Relaxed point defects in ZrTi2O6 (P1)

Each is one defect in a periodic cell, named by the atoms that it adds and removes. Nearby atoms may have rearranged, and its site needn't be the most stable one. Unless it was free, the lattice is the bulk crystal's, which may come from another functional.

One interstitial P atom (O96PTi32Zr16, charge +1), loosely relaxed in r2SCAN:
145
Lattice="9.4365 -5.5436 0.0237 9.449 5.5445 0.0254 0.274 0.0124 14.9991" pbc="T T T"
Ti 11.841 2.695 0.05
O 5.856 -1.73 0.811
O 10.539 -1.721 0.839
O 15.302 -1.724 0.774
O 10.559 3.784 0.818
O 10.871 -4.448 0.868
O 6.202 1.082 0.894
O 10.984 1.052 0.938
O 15.639 1.085 0.967
O 8.373 2.25 1.471
O 13.095 2.237 1.545
O 8.291 -3.253 1.569
O 13.023 -3.294 1.576
O 3.738 -0.515 1.657
O 17.831 -0.482 1.742
O 13.218 -0.507 1.803
O 8.47 -0.431 1.751
Ti 14.327 -2.094 2.286
Ti 4.849 -2.148 2.41
Ti 9.409 -2.024 2.372
Ti 2.497 0.629 2.374
Ti 11.928 0.693 2.544
Ti 16.635 0.691 2.547
Ti 7.166 0.786 2.514
Ti 9.539 3.397 2.513
O 1.192 -0.587 3.095
O 5.973 -0.467 3.196
O 6.162 2.4 3.2
O 10.603 -3.263 3.324
O 10.78 -0.566 3.306
O 15.404 -0.519 3.313
O 6.092 -3.189 3.36
O 10.814 2.266 3.369
O 3.762 -1.806 4.026
O 8.162 -4.433 4.124
O 8.48 -1.712 4.095
O 3.136 0.937 4.052
O 12.94 1.074 4.118
O 8.207 1.207 4.07
O 8.531 3.813 4.097
O 13.355 -2.056 4.276
Ti 11.563 -2.888 4.802
Zr 0.224 -0.055 4.814
Zr 4.835 -0.134 4.878
Zr 9.588 0.012 4.906
Ti 7.228 -2.794 4.983
Zr 14.391 0.021 5.012
Ti 11.951 2.682 5.004
P 4.871 2.366 5.139
Ti 7.205 2.756 5.106
O 10.94 1.172 5.848
O 10.898 -4.289 5.888
O 6.016 -1.666 5.899
O 10.707 -1.674 5.89
O 6.362 1.071 5.883
O 15.612 1.295 5.871
O 10.793 3.87 5.866
O 15.748 -1.271 6.304
O 13.392 -3.1 6.545
O 8.346 -3.161 6.612
O 3.828 -0.481 6.622
O 8.601 -0.485 6.631
O 18.183 -0.424 6.646
O 13.092 2.374 6.618
O 13.305 -0.479 6.673
O 8.394 2.4 6.662
Ti 4.85 -2.02 7.489
Ti 9.523 -2.015 7.511
Zr 16.673 0.606 7.481
Ti 9.587 3.558 7.498
Zr 2.506 0.689 7.576
Zr 7.284 0.659 7.639
Zr 11.941 0.698 7.574
Ti 14.415 -1.809 7.739
O 6.087 -3.151 8.349
O 10.87 -3.106 8.342
O 1.106 -0.405 8.425
O 5.777 -0.416 8.408
O 10.504 -0.405 8.443
O 6.142 2.422 8.403
O 10.844 2.425 8.367
O 15.234 -0.316 8.609
O 3.685 -1.627 9.083
O 8.373 -1.621 9.071
O 8.402 3.94 9.072
O 8.253 -4.41 9.213
O 13.127 -1.598 9.162
O 3.585 1.171 9.223
O 8.33 1.185 9.309
O 12.978 1.165 9.303
Ti 7.16 -2.783 9.911
Ti 11.9 2.815 9.943
Ti 11.882 -2.756 9.971
Ti 4.824 -0.033 10.038
Ti 7.19 2.836 9.984
Ti 9.568 -0.015 10.067
Ti 18.964 0.002 10.072
Ti 14.211 0.049 10.197
O 5.898 -1.642 10.738
O 10.615 3.927 10.75
O 10.614 -1.638 10.78
O 15.326 -1.621 10.836
O 10.733 -4.376 10.893
O 6.026 1.148 10.885
O 10.693 1.191 10.964
O 15.397 1.225 11.019
O 8.098 -3.172 11.553
O 12.837 -3.159 11.571
O 3.755 -0.395 11.611
O 8.471 -0.402 11.632
O 17.91 -0.389 11.646
O 8.095 2.407 11.594
O 12.783 2.406 11.593
O 13.158 -0.394 11.71
Ti 2.507 0.762 12.409
Ti 7.208 0.751 12.394
Zr 4.884 -2.211 12.467
Zr 9.56 -2.155 12.513
Ti 11.902 0.789 12.48
Ti 16.685 0.761 12.491
Zr 9.642 3.372 12.468
Zr 14.296 -2.169 12.564
O 1.329 -0.458 13.227
O 6.058 -0.494 13.222
O 10.752 -0.455 13.283
O 15.484 -0.449 13.305
O 6.206 -3.323 13.545
O 10.944 -3.268 13.487
O 6.189 2.19 13.508
O 10.897 2.208 13.578
O 3.67 1.22 13.923
O 8.376 1.19 13.928
O 13.12 1.242 13.938
O 8.407 -4.337 13.951
O 3.837 -1.632 14.175
O 8.548 -1.616 14.239
O 8.554 3.898 14.167
O 13.258 -1.606 14.269
Zr 5.031 0.068 14.91
Ti 7.367 -2.858 15.012
Ti 12.052 -2.858 15.013
Zr 9.739 0.124 14.982
Zr 14.429 0.122 14.991
Ti 7.437 2.637 14.961
Zr 9.713 5.552 14.993

One interstitial P atom (O96PTi32Zr16, charge +3), loosely relaxed in r2SCAN:
145
Lattice="9.4365 -5.5436 0.0237 9.449 5.5445 0.0254 0.274 0.0124 14.9991" pbc="T T T"
Ti 7.075 -2.851 0.02
Ti 11.802 -2.852 0.042
Ti 11.877 2.671 0.038
O 5.839 -1.731 0.831
O 10.542 -1.714 0.839
O 15.314 -1.727 0.805
O 10.593 3.81 0.808
O 10.904 -4.452 0.891
O 6.197 1.102 0.885
O 10.971 1.067 0.949
O 15.652 1.081 0.949
O 13.105 2.233 1.543
O 8.377 2.253 1.459
O 8.285 -3.258 1.56
O 13.038 -3.274 1.594
O 3.73 -0.51 1.702
O 17.878 -0.484 1.738
O 8.455 -0.442 1.74
O 13.213 -0.52 1.829
Ti 14.363 -2.112 2.311
Ti 4.833 -2.148 2.449
Ti 9.4 -2.023 2.358
Ti 2.48 0.633 2.415
Ti 9.621 3.396 2.401
Ti 11.918 0.685 2.533
Ti 16.649 0.67 2.517
Ti 7.147 0.771 2.456
O 1.213 -0.556 3.162
O 5.998 -0.492 3.189
O 10.607 -3.268 3.287
O 10.78 -0.575 3.306
O 15.406 -0.528 3.291
O 6.136 2.329 3.303
O 10.852 2.321 3.346
O 6.059 -3.237 3.393
O 8.32 1.142 3.991
O 8.164 -4.444 4.096
O 3.794 -1.756 4.07
O 8.478 -1.753 4.106
O 3.214 1.02 4.081
O 12.927 1.123 4.104
O 8.559 3.749 4.06
O 13.307 -2.021 4.335
Ti 11.492 -2.95 4.802
Zr 4.911 -0.007 4.87
Zr 14.354 0.07 4.941
Zr 9.59 5.437 4.884
Ti 7.214 -2.843 4.966
Zr 9.642 -0.077 4.954
Ti 7.538 2.532 5.005
Ti 11.955 2.731 5.004
P 4.705 2.519 5.274
O 15.282 -2.012 5.768
O 6.512 0.975 5.799
O 10.964 1.17 5.824
O 10.83 -4.344 5.875
O 5.995 -1.712 5.877
O 10.711 -1.694 5.917
O 15.683 1.137 5.894
O 10.76 3.88 5.918
O 8.357 -3.162 6.632
O 13.177 -3.064 6.589
O 17.917 -0.563 6.592
O 3.871 -0.43 6.592
O 8.465 2.338 6.609
O 13.095 2.391 6.603
O 8.618 -0.511 6.665
O 13.38 -0.471 6.681
Ti 4.858 -1.997 7.469
Ti 9.529 -2.001 7.557
Zr 7.266 0.645 7.631
Zr 2.505 0.674 7.56
Zr 11.964 0.706 7.556
Zr 16.759 0.743 7.609
Ti 9.601 3.575 7.56
Ti 14.254 -1.841 7.875
O 6.103 -3.115 8.371
O 10.86 -3.122 8.36
O 1.029 -0.385 8.361
O 5.767 -0.413 8.409
O 6.131 2.432 8.353
O 10.842 2.424 8.366
O 10.531 -0.397 8.454
O 15.258 -0.372 8.477
O 3.651 -1.597 9.057
O 8.378 -1.58 9.096
O 8.403 3.954 9.093
O 13.081 -1.597 9.214
O 3.575 1.179 9.209
O 8.313 -4.334 9.289
O 8.338 1.21 9.288
O 13.012 1.181 9.28
Ti 11.781 -2.82 10.04
Ti 7.16 -2.713 9.967
Ti 4.809 -0.004 10.038
Ti 7.181 2.825 9.972
Ti 11.927 2.817 9.953
Ti 9.561 0.008 10.068
Ti 18.969 -0.015 10.115
Ti 14.255 0.07 10.174
O 10.621 3.943 10.737
O 5.886 -1.6 10.751
O 10.595 -1.633 10.803
O 15.331 -1.587 10.793
O 10.75 -4.369 10.901
O 6.024 1.177 10.869
O 10.71 1.201 10.963
O 15.438 1.235 10.983
O 8.085 -3.123 11.584
O 12.839 -3.148 11.59
O 3.755 -0.373 11.615
O 8.468 -0.371 11.636
O 8.097 2.432 11.578
O 12.8 2.425 11.593
O 17.921 -0.364 11.659
O 13.196 -0.347 11.681
Ti 7.199 0.775 12.395
Zr 4.881 -2.168 12.476
Zr 14.31 -2.134 12.539
Ti 2.534 0.783 12.458
Ti 11.905 0.798 12.472
Ti 16.678 0.793 12.505
Zr 9.651 3.37 12.471
Zr 9.556 -2.146 12.56
O 1.338 -0.455 13.225
O 6.045 -0.456 13.24
O 10.761 -0.447 13.288
O 15.486 -0.421 13.311
O 6.201 -3.295 13.536
O 10.941 -3.278 13.522
O 6.209 2.249 13.489
O 10.912 2.213 13.576
O 8.412 -4.295 13.941
O 3.681 1.221 13.949
O 8.383 1.223 13.917
O 13.12 1.239 13.952
O 3.835 -1.62 14.188
O 8.571 3.933 14.168
O 8.534 -1.581 14.253
O 13.271 -1.6 14.26
Ti 7.45 2.667 14.934
Zr 9.719 -5.479 14.967
Zr 5.009 0.059 14.953
Zr 9.732 0.141 14.983
Zr 14.419 0.112 15.018

One interstitial P atom (O96PTi32Zr16, charge +5), loosely relaxed in r2SCAN:
145
Lattice="9.4365 -5.5436 0.0237 9.449 5.5445 0.0254 0.274 0.0124 14.9991" pbc="T T T"
O 5.87 -1.716 0.828
O 15.29 -1.721 0.843
O 10.567 3.854 0.84
O 10.937 -4.416 0.942
O 15.581 1.079 0.945
O 10.908 1.172 0.945
O 6.143 1.153 1.004
O 10.834 -1.7 1.148
O 8.289 -3.33 1.496
O 8.339 2.274 1.551
O 13.069 2.372 1.558
O 8.501 -0.482 1.732
O 3.775 -0.348 1.706
O 12.872 -2.895 1.771
O 12.938 -0.498 1.804
O 17.869 -0.472 1.753
Ti 9.231 -2.106 2.432
Ti 9.481 3.495 2.423
Ti 14.608 -2.116 2.494
Ti 4.924 -2.033 2.498
P 11.924 -1.654 2.495
Ti 2.497 0.688 2.496
Ti 7.234 0.749 2.538
Ti 16.642 0.743 2.5
Ti 11.939 1.216 2.535
O 10.961 -2.865 3.232
O 6.013 -0.494 3.244
O 10.946 -0.484 3.205
O 15.386 -0.524 3.245
O 1.231 -0.416 3.227
O 6.112 -3.192 3.343
O 6.166 2.28 3.425
O 10.811 2.43 3.401
O 13.019 -1.708 3.861
O 8.232 -4.391 4.022
O 8.521 -1.758 4.091
O 3.8 -1.714 4.079
O 8.273 1.104 4.082
O 3.467 1.17 4.078
O 12.977 1.22 4.115
O 8.502 3.779 4.094
Zr 9.689 -0.059 4.942
Zr 4.887 -0.01 4.934
Zr 14.307 -0.019 4.967
Zr 9.554 5.453 4.954
Ti 7.19 -2.848 5.052
Ti 7.297 2.684 5.117
Ti 12.015 2.777 5.132
Ti 11.969 -2.92 5.205
O 10.919 -4.363 5.811
O 6.27 1.151 5.837
O 10.978 1.194 5.824
O 15.668 1.164 5.818
O 6.031 -1.682 5.908
O 10.75 -1.691 5.917
O 15.42 -1.716 5.876
O 10.749 3.889 5.958
O 8.359 -3.198 6.593
O 13.109 -3.236 6.626
O 13.239 -0.563 6.573
O 3.826 -0.526 6.59
O 8.609 -0.506 6.585
O 8.39 2.334 6.642
O 13.113 2.347 6.647
O 17.948 -0.55 6.656
Ti 4.839 -2.004 7.537
Ti 9.548 -2.029 7.53
Ti 14.322 -2.002 7.564
Zr 2.501 0.623 7.58
Zr 7.263 0.629 7.567
Zr 11.951 0.649 7.569
Zr 16.676 0.691 7.592
Ti 9.569 3.52 7.561
O 6.114 2.385 8.346
O 6.091 -3.151 8.354
O 10.82 -3.165 8.36
O 1.017 -0.433 8.395
O 5.753 -0.416 8.403
O 10.489 -0.437 8.425
O 15.19 -0.427 8.395
O 10.821 2.374 8.377
O 13.11 -1.657 9.09
O 3.65 -1.631 9.071
O 8.368 -1.635 9.061
O 8.396 3.895 9.113
O 3.549 1.135 9.25
O 8.269 -4.397 9.259
O 8.278 1.138 9.276
O 12.997 1.141 9.266
Ti 7.159 -2.77 9.942
Ti 7.177 2.763 9.943
Ti 11.88 -2.768 9.953
Ti 4.82 -0.028 10.032
Ti 11.884 2.767 9.955
Ti 9.556 -0.028 10.051
Ti 14.254 -0.021 10.07
Ti 18.958 -0.038 10.08
O 5.885 -1.636 10.726
O 10.603 -1.652 10.768
O 15.337 -1.632 10.758
O 10.616 3.901 10.759
O 10.727 -4.42 10.912
O 10.718 1.143 10.934
O 5.988 1.162 10.918
O 15.427 1.16 10.935
O 8.073 -3.165 11.579
O 12.793 -3.172 11.612
O 3.749 -0.414 11.619
O 8.48 -0.404 11.647
O 13.189 -0.412 11.637
O 8.079 2.384 11.593
O 12.792 2.37 11.592
O 17.905 -0.407 11.66
Zr 4.864 -2.188 12.443
Ti 2.489 0.718 12.353
Ti 11.955 0.743 12.433
Ti 7.21 0.752 12.393
Zr 14.336 -2.181 12.477
Zr 9.547 -2.134 12.487
Ti 16.658 0.74 12.45
Zr 9.599 3.384 12.478
O 1.334 -0.475 13.249
O 6.093 -0.519 13.218
O 10.798 -0.496 13.315
O 15.456 -0.469 13.295
O 6.176 -3.325 13.5
O 10.861 -3.336 13.54
O 6.173 2.176 13.542
O 10.878 2.198 13.546
O 8.348 -4.367 13.952
O 3.664 1.185 14
O 8.358 1.184 13.984
O 13.087 1.199 13.973
O 13.273 -1.662 14.224
O 3.849 -1.624 14.176
O 8.55 3.904 14.216
O 8.608 -1.65 14.286
Ti 12.091 -2.975 14.851
Ti 7.318 -2.884 14.932
Zr 5.107 0.021 14.923
Zr 9.767 0.142 14.941
Zr 9.737 -5.464 14.969
Zr 14.401 0.036 14.968
Ti 7.41 2.647 14.957
Ti 12.068 2.742 14.953

One interstitial P atom (O96PTi32Zr16, atomic moments summing to 0.6 μB), loosely relaxed in r2SCAN:
145
Lattice="9.4365 -5.5436 0.0237 9.449 5.5445 0.0254 0.274 0.0124 14.9991" pbc="T T T"
Zr 4.66 0.264 0.035
Ti 7.071 -2.827 0.051
Zr 9.132 0.271 0.345
O 5.824 -1.69 0.838
O 10.593 3.849 0.81
O 10.51 -1.712 0.903
O 15.367 -1.696 0.922
O 6.344 1.062 0.867
O 10.97 1.12 0.873
O 10.977 -4.434 0.96
O 15.645 1.121 0.95
O 13.131 -3.304 1.508
O 8.458 2.195 1.49
O 13.099 2.269 1.498
O 8.337 -3.269 1.57
O 17.936 -0.445 1.717
O 3.75 -0.435 1.766
O 13.198 -0.434 1.824
O 8.337 -0.549 1.967
Ti 4.828 -2.099 2.44
Ti 14.227 -2.075 2.438
Ti 9.577 3.466 2.444
Ti 9.514 -2.142 2.487
Ti 2.497 0.733 2.524
Ti 16.692 0.683 2.492
Ti 11.904 0.757 2.518
Ti 7.097 0.774 2.617
O 1.265 -0.491 3.21
O 10.694 -0.456 3.24
O 5.934 -0.478 3.264
O 15.45 -0.482 3.272
O 6.098 2.355 3.34
O 10.826 2.373 3.336
O 6.085 -3.159 3.353
O 10.818 -3.197 3.393
O 8.186 -4.425 4.078
O 3.766 -1.764 4.092
O 13.225 -1.774 4.115
O 3.483 1.145 4.09
O 8.198 1.14 4.12
O 12.918 1.149 4.091
O 8.512 3.778 4.062
O 8.529 -1.801 4.184
Zr 9.606 -0.065 4.944
Zr 14.314 -0.056 4.914
Zr 9.62 5.495 4.921
Ti 7.185 -2.855 4.962
Ti 11.909 -2.833 5.007
Zr 4.849 -0.042 4.962
Ti 7.217 2.721 4.991
Ti 11.945 2.704 5.016
O 10.924 -4.387 5.842
O 10.949 1.142 5.832
O 6.21 1.169 5.815
O 15.636 1.163 5.83
O 5.996 -1.695 5.9
O 10.741 -1.693 5.935
O 15.442 -1.702 5.917
O 10.717 3.841 5.89
O 8.334 -3.188 6.626
O 13.069 -3.203 6.625
O 3.801 -0.519 6.617
O 13.288 -0.514 6.64
O 17.982 -0.513 6.627
O 8.343 2.368 6.602
O 13.076 2.351 6.628
O 8.57 -0.503 6.662
Ti 14.236 -2.051 7.503
Ti 4.828 -2.029 7.47
Ti 9.497 -2.04 7.542
Zr 16.651 0.686 7.545
Ti 9.503 3.534 7.503
Zr 11.936 0.642 7.579
Zr 2.474 0.67 7.569
Zr 7.223 0.689 7.559
O 10.804 2.385 8.303
O 6.059 -3.166 8.35
O 10.785 -3.169 8.375
O 1.025 -0.451 8.4
O 15.233 -0.461 8.426
O 5.779 -0.434 8.399
O 6.077 2.38 8.356
O 10.502 -0.451 8.483
O 3.644 -1.574 9.02
O 8.366 -1.681 9.109
O 13.083 -1.644 9.092
O 8.361 3.872 9.081
O 8.252 -4.437 9.225
O 3.558 1.154 9.236
O 8.293 1.096 9.262
O 12.986 1.14 9.296
Ti 11.829 2.881 9.829
Ti 7.096 -2.777 9.951
Ti 11.83 -2.74 9.965
Ti 14.298 -0.081 10.016
Ti 4.821 -0.022 10.02
Ti 7.094 2.777 9.965
Ti 9.541 -0.052 10.097
Ti 18.907 -0.064 10.079
O 10.546 3.873 10.735
O 10.516 -1.696 10.835
O 15.278 -1.697 10.839
O 5.896 -1.637 10.793
O 10.696 -4.436 10.912
O 6.046 1.119 10.87
O 15.443 1.107 10.891
O 10.777 1.189 10.878
O 12.915 2.719 11.421
O 8.094 -3.238 11.504
O 12.769 -3.162 11.536
O 8.093 2.365 11.526
O 13.233 -0.396 11.639
O 3.785 -0.306 11.633
O 8.474 -0.426 11.711
O 17.873 -0.423 11.669
Ti 12.292 1.105 12.12
Ti 2.448 0.738 12.373
Ti 7.239 0.801 12.424
Ti 16.628 0.742 12.473
Zr 9.588 3.296 12.524
Zr 9.457 -2.319 12.596
Zr 4.875 -2.02 12.627
Zr 14.152 -2.153 12.651
O 1.37 -0.606 13.168
O 11.443 -1.751 13.306
O 15.422 -0.379 13.325
O 6.016 -0.32 13.331
O 11.081 2.3 13.446
O 6.336 -3.129 13.454
P 11.082 -0.245 13.527
O 6.235 2.34 13.518
O 10.644 -3.768 13.703
O 3.698 1.442 13.83
O 13.388 1.556 13.777
O 8.487 1.344 13.862
O 8.292 -4.344 13.963
O 8.573 3.978 14.195
O 8.564 -1.556 14.302
O 3.798 -1.393 14.277
O 13.444 -1.542 14.476
Zr 9.802 -5.425 14.862
Ti 11.96 -2.838 14.978
Zr 14.377 0.21 15.031
Ti 7.374 2.782 14.993
Ti 12.125 2.769 15.003

One interstitial P atom (O96PTi32Zr16, charge +5), loosely relaxed in HSE06:
145
Lattice="9.4365 -5.5436 0.0237 9.449 5.5445 0.0254 0.274 0.0124 14.9991" pbc="T T T"
O 5.854 -1.735 0.833
O 10.552 3.842 0.842
O 10.929 -4.42 0.933
O 15.28 -1.739 0.852
O 15.578 1.071 0.936
O 10.897 1.176 0.932
O 6.156 1.128 0.98
O 10.825 -1.708 1.151
O 8.264 -3.309 1.521
O 8.322 2.291 1.565
O 13.052 2.376 1.572
O 8.494 -0.478 1.738
O 3.755 -0.343 1.71
O 12.86 -2.881 1.778
O 12.916 -0.494 1.808
O 17.861 -0.462 1.758
Ti 9.224 -2.102 2.434
Ti 9.466 3.48 2.423
Ti 14.597 -2.106 2.5
Ti 4.915 -2.049 2.508
P 11.914 -1.659 2.496
Ti 2.484 0.685 2.494
Ti 7.221 0.741 2.536
Ti 16.634 0.735 2.497
Ti 11.927 1.214 2.53
O 10.956 -2.852 3.233
O 5.99 -0.48 3.238
O 10.939 -0.481 3.203
O 15.364 -0.51 3.24
O 1.222 -0.402 3.225
O 6.1 -3.178 3.34
O 6.164 2.297 3.403
O 10.805 2.43 3.385
O 13.003 -1.707 3.861
O 8.204 -4.413 4.027
O 8.517 -1.771 4.09
O 3.796 -1.721 4.088
O 8.256 1.086 4.079
O 3.453 1.158 4.076
O 12.964 1.215 4.113
O 8.499 3.767 4.099
Zr 9.673 -0.073 4.947
Zr 4.864 -0.023 4.938
Zr 14.296 -0.021 4.969
Zr 9.542 5.438 4.952
Ti 7.179 -2.855 5.058
Ti 7.281 2.68 5.113
Ti 12.005 2.769 5.126
Ti 11.952 -2.934 5.205
O 10.911 -4.373 5.805
O 6.262 1.144 5.823
O 10.975 1.18 5.816
O 15.662 1.157 5.813
O 6.015 -1.699 5.891
O 10.735 -1.703 5.908
O 15.407 -1.725 5.863
O 10.735 3.869 5.94
O 8.346 -3.18 6.598
O 13.092 -3.207 6.624
O 3.833 -0.512 6.617
O 8.609 -0.497 6.602
O 13.251 -0.542 6.596
O 8.373 2.355 6.639
O 13.097 2.366 6.647
O 17.961 -0.533 6.673
Ti 4.836 -2.007 7.545
Ti 9.546 -2.03 7.539
Ti 14.329 -1.998 7.574
Zr 2.495 0.648 7.572
Zr 7.255 0.654 7.559
Zr 11.945 0.671 7.573
Zr 16.673 0.707 7.587
Ti 9.57 3.521 7.563
O 6.124 2.399 8.346
O 10.829 -3.153 8.363
O 6.101 -3.14 8.354
O 1.026 -0.434 8.393
O 5.763 -0.417 8.398
O 10.492 -0.433 8.422
O 15.198 -0.426 8.395
O 10.83 2.389 8.373
O 3.672 -1.664 9.086
O 8.388 -1.667 9.077
O 13.128 -1.684 9.1
O 8.415 3.869 9.124
O 3.557 1.117 9.242
O 8.275 -4.418 9.256
O 8.284 1.122 9.267
O 13.006 1.121 9.263
Ti 7.193 2.762 9.95
Ti 7.172 -2.771 9.95
Ti 11.893 -2.766 9.958
Ti 4.839 -0.024 10.02
Ti 9.574 -0.02 10.044
Ti 11.897 2.761 9.959
Ti 14.273 -0.014 10.067
Ti 18.973 -0.033 10.073
O 5.895 -1.649 10.729
O 10.615 -1.662 10.768
O 15.348 -1.647 10.761
O 10.629 3.887 10.758
O 10.754 -4.446 10.898
O 6.017 1.132 10.899
O 10.747 1.118 10.917
O 15.457 1.131 10.918
O 8.091 -3.166 11.58
O 12.81 -3.172 11.61
O 3.763 -0.397 11.622
O 13.205 -0.396 11.643
O 8.099 2.383 11.592
O 12.812 2.369 11.592
O 8.493 -0.389 11.652
O 17.921 -0.391 11.664
Zr 4.865 -2.157 12.439
Ti 2.503 0.726 12.351
Ti 7.221 0.759 12.392
Ti 11.973 0.751 12.437
Zr 14.337 -2.154 12.473
Zr 9.549 -2.107 12.481
Ti 16.677 0.748 12.457
Zr 9.602 3.409 12.471
O 6.084 -0.484 13.223
O 1.331 -0.446 13.247
O 10.789 -0.465 13.314
O 15.454 -0.438 13.302
O 6.2 -3.286 13.476
O 10.885 -3.295 13.519
O 6.201 2.219 13.513
O 10.903 2.238 13.518
O 8.345 -4.384 13.973
O 3.669 1.176 14.015
O 8.361 1.172 13.999
O 13.085 1.184 13.99
O 13.278 -1.672 14.225
O 3.848 -1.64 14.182
O 8.555 3.89 14.22
O 8.611 -1.663 14.29
Ti 12.093 -2.988 14.846
Ti 7.31 -2.889 14.929
Zr 5.096 -0.005 14.945
Ti 7.403 2.642 14.945
Zr 9.741 -5.484 14.982
Zr 14.393 0.013 14.98
Zr 9.762 0.125 14.955
Ti 12.054 2.737 14.95

One interstitial P atom (O96PTi32Zr16, charge +3), loosely relaxed in HSE06:
145
Lattice="9.4365 -5.5436 0.0237 9.449 5.5445 0.0254 0.274 0.0124 14.9991" pbc="T T T"
Ti 11.79 -2.855 0.036
O 5.825 -1.744 0.831
O 10.526 -1.726 0.84
O 15.298 -1.747 0.815
O 10.581 3.799 0.812
O 10.897 -4.449 0.884
O 6.196 1.091 0.876
O 10.959 1.069 0.939
O 15.638 1.079 0.941
O 8.357 2.272 1.474
O 13.021 -3.255 1.599
O 8.259 -3.239 1.569
O 13.078 2.26 1.554
O 3.715 -0.498 1.699
O 17.859 -0.466 1.737
O 8.442 -0.44 1.738
O 13.2 -0.508 1.823
Ti 14.351 -2.121 2.308
Ti 9.37 -2.026 2.349
Ti 2.464 0.625 2.411
Ti 9.615 3.392 2.405
Ti 4.812 -2.152 2.452
Ti 11.905 0.687 2.522
Ti 16.629 0.664 2.516
Ti 7.125 0.768 2.451
O 1.188 -0.535 3.154
O 5.972 -0.47 3.18
O 10.601 -3.24 3.288
O 10.753 -0.531 3.292
O 15.383 -0.511 3.292
O 6.124 2.331 3.294
O 10.842 2.342 3.338
O 6.05 -3.214 3.379
O 8.302 1.132 3.995
O 8.147 -4.452 4.088
O 3.778 -1.763 4.069
O 8.461 -1.755 4.106
O 3.212 1.017 4.061
O 12.913 1.117 4.099
O 8.548 3.744 4.065
O 13.285 -2.019 4.353
Ti 11.476 -2.969 4.798
Zr 4.893 -0.02 4.874
Zr 14.33 0.064 4.949
Zr 9.563 5.42 4.889
Ti 7.198 -2.842 4.951
Zr 9.631 -0.09 4.961
Ti 7.524 2.517 4.986
Ti 11.943 2.728 5
P 4.688 2.52 5.293
O 15.282 -2.008 5.765
O 6.493 0.97 5.789
O 10.961 1.157 5.818
O 10.833 -4.364 5.857
O 5.985 -1.724 5.864
O 10.684 -1.712 5.892
O 15.676 1.132 5.875
O 10.744 3.862 5.899
O 8.35 -3.141 6.635
O 13.182 -3.058 6.618
O 17.94 -0.532 6.628
O 3.872 -0.42 6.605
O 8.439 2.367 6.6
O 13.089 2.406 6.607
O 8.624 -0.495 6.691
O 13.38 -0.458 6.7
Ti 4.863 -1.994 7.464
Ti 9.526 -1.995 7.559
Zr 2.499 0.69 7.563
Zr 7.257 0.679 7.621
Zr 11.962 0.731 7.557
Zr 16.749 0.777 7.597
Ti 9.602 3.572 7.568
Ti 14.274 -1.826 7.891
O 6.116 -3.097 8.369
O 10.874 -3.114 8.358
O 1.042 -0.392 8.364
O 5.778 -0.405 8.405
O 6.148 2.443 8.368
O 10.854 2.438 8.366
O 10.543 -0.394 8.452
O 15.266 -0.362 8.485
O 3.678 -1.625 9.072
O 8.408 -1.62 9.116
O 8.431 3.916 9.112
O 13.113 -1.626 9.225
O 3.579 1.152 9.213
O 8.313 -4.365 9.286
O 8.348 1.184 9.283
O 13.021 1.166 9.281
Ti 11.789 -2.829 10.047
Ti 7.177 -2.72 9.976
Ti 4.831 0.005 10.031
Ti 7.201 2.819 9.988
Ti 11.948 2.816 9.956
Ti 9.582 0.016 10.059
Ti 18.985 -0.012 10.112
Ti 14.268 0.083 10.181
O 5.906 -1.61 10.748
O 10.64 3.933 10.741
O 10.613 -1.65 10.801
O 15.352 -1.599 10.798
O 10.773 -4.386 10.885
O 6.051 1.156 10.863
O 10.745 1.171 10.946
O 15.462 1.217 10.972
O 12.852 -3.151 11.593
O 8.105 -3.128 11.59
O 3.778 -0.361 11.618
O 8.489 -0.359 11.641
O 8.125 2.422 11.582
O 12.825 2.421 11.594
O 17.943 -0.354 11.661
O 13.217 -0.337 11.687
Ti 7.221 0.774 12.401
Zr 4.89 -2.139 12.466
Zr 14.32 -2.117 12.533
Ti 2.555 0.783 12.465
Ti 11.921 0.802 12.477
Ti 16.696 0.792 12.515
Zr 9.658 3.401 12.467
Zr 9.566 -2.121 12.554
O 1.341 -0.432 13.228
O 6.051 -0.435 13.241
O 10.763 -0.424 13.288
O 15.492 -0.406 13.312
O 6.215 -3.271 13.511
O 10.956 -3.255 13.503
O 10.935 2.245 13.544
O 6.231 2.273 13.469
O 8.381 1.207 13.941
O 8.399 -4.324 13.963
O 3.675 1.199 13.965
O 13.11 1.216 13.978
O 3.841 -1.637 14.189
O 8.577 3.916 14.176
O 8.535 -1.604 14.252
O 13.274 -1.623 14.26
Ti 7.452 2.659 14.928
Zr 9.717 -5.499 14.974
Ti 7.328 -2.842 15.009
Zr 5.008 0.034 14.955
Zr 9.728 0.113 14.989
Zr 14.417 0.085 15.018
Ti 12.141 2.682 15.025
